Relaxed surfaces of ScNiGa2 (Cmcm)

Miller indices refer to the conventional cell with roughly a = 4.0 Å, b = 9.6 Å, c = 6.5 Å. A slab's termination, or an adsorbate's site, needn't be the most stable one. Unless it was free, the lattice is the bulk crystal's, which may come from another functional.

A (112) slab (20 Ga, 10 Ni and 10 Sc atoms), relaxed in r2SCAN:
40
Lattice="5.1634 0 0 -2.0532 9.7837 0 0 0 25.7448" pbc="T T F"
Ga 3.078 0.892 7.472
Ga -0.41 6.31 7.773
Ni -0.166 8.68 7.832
Sc -0.671 3.458 7.927
Ga 1.95 4.954 7.993
Sc 2.281 7.881 8.22
Ga 0.431 0.673 8.458
Ni 1.862 2.663 8.522
Ni 3.317 5.775 9.861
Ga -0.458 7.767 9.975
Sc 2.905 0.518 10.284
Ga 3.179 3.388 10.399
Ga 0.438 2.221 10.487
Sc 0.653 5.041 10.625
Ni -1.802 9.572 10.91
Ga 2.01 7.502 11.036
Ga 3.168 5.114 12.272
Ni 1.781 3.042 12.356
Ga 1.592 0.624 12.785
Sc -0.643 7.584 12.753
Sc 4.251 2.248 12.992
Ga 2.016 9.208 12.96
Ni 1.827 6.79 13.389
Ga 0.44 4.718 13.473
Ga 1.598 2.33 14.709
Ni 0.247 0.259 14.835
Sc 2.955 4.79 15.119
Ga 0.429 6.443 15.346
Ga 3.171 7.61 15.258
Sc 0.703 9.313 15.461
Ga 4.067 2.064 15.769
Ni 0.291 4.057 15.884
Ni 1.746 7.169 17.223
Ga 3.178 9.159 17.286
Sc 1.327 1.95 17.525
Ga 1.658 4.878 17.752
Sc -0.885 6.374 17.818
Ni 3.775 1.151 17.913
Ga 4.018 3.522 17.972
Ga 0.53 8.94 18.273

A (170) slab (32 Ga, 16 Ni and 16 Sc atoms), relaxed in r2SCAN:
64
Lattice="6.4154 0 0 0 14.8113 0 0 0 25.3332" pbc="T T F"
Ga 3.5 1.459 7.587
Ga 6.123 1.459 7.587
Sc 1.604 3.579 7.798
Ni 4.812 14.259 7.812
Ni 4.812 3.206 8.688
Ga 3.554 5.315 8.776
Ga 6.069 5.315 8.776
Ga 0.392 13.552 8.787
Ga 2.815 13.552 8.787
Ni 1.604 0.916 8.884
Sc 4.812 11.61 8.937
Sc 1.604 7.321 9.043
Ni 4.812 6.997 10.014
Ga 3.537 9.094 10.032
Ga 6.086 9.094 10.032
Sc 4.812 0.481 10.057
Ga 0.293 2.643 10.141
Ga 2.915 2.643 10.141
Ni 1.604 4.76 10.213
Sc 1.604 11.141 10.177
Sc 1.604 0.123 11.371
Sc 4.812 4.371 11.367
Ni 4.812 10.764 11.353
Ga 3.516 12.848 11.368
Ga 6.107 12.848 11.368
Ga 0.304 6.487 11.45
Ga 2.904 6.487 11.45
Ni 1.604 8.592 11.483
Ga 3.526 1.833 12.591
Ga 6.097 1.833 12.591
Ni 4.812 14.552 12.573
Sc 1.604 3.914 12.658
Sc 4.812 8.208 12.675
Ga 0.318 10.289 12.742
Ga 2.889 10.289 12.742
Ni 1.604 12.381 12.761
Ni 4.812 3.53 13.85
Ga 3.512 5.635 13.883
Ga 6.111 5.635 13.883
Ni 1.604 1.358 13.98
Sc 1.604 7.751 13.966
Sc 4.812 11.999 13.962
Ga 0.309 14.086 13.966
Ga 2.899 14.086 13.966
Ni 4.812 7.362 15.12
Sc 4.812 0.98 15.156
Ga 3.5 9.479 15.192
Ga 6.123 9.479 15.192
Ga 0.329 3.027 15.302
Ga 2.878 3.027 15.302
Ni 1.604 5.125 15.319
Sc 1.604 11.641 15.277
Sc 4.812 4.801 16.29
Sc 1.604 0.512 16.396
Ni 4.812 11.206 16.45
Ga 3.6 13.381 16.546
Ga 6.023 13.381 16.546
Ga 0.347 6.807 16.557
Ga 2.861 6.807 16.557
Ni 1.604 8.915 16.645
Sc 4.812 8.543 17.535
Ni 1.604 12.674 17.521
Ga 0.292 10.662 17.746
Ga 2.915 10.662 17.746
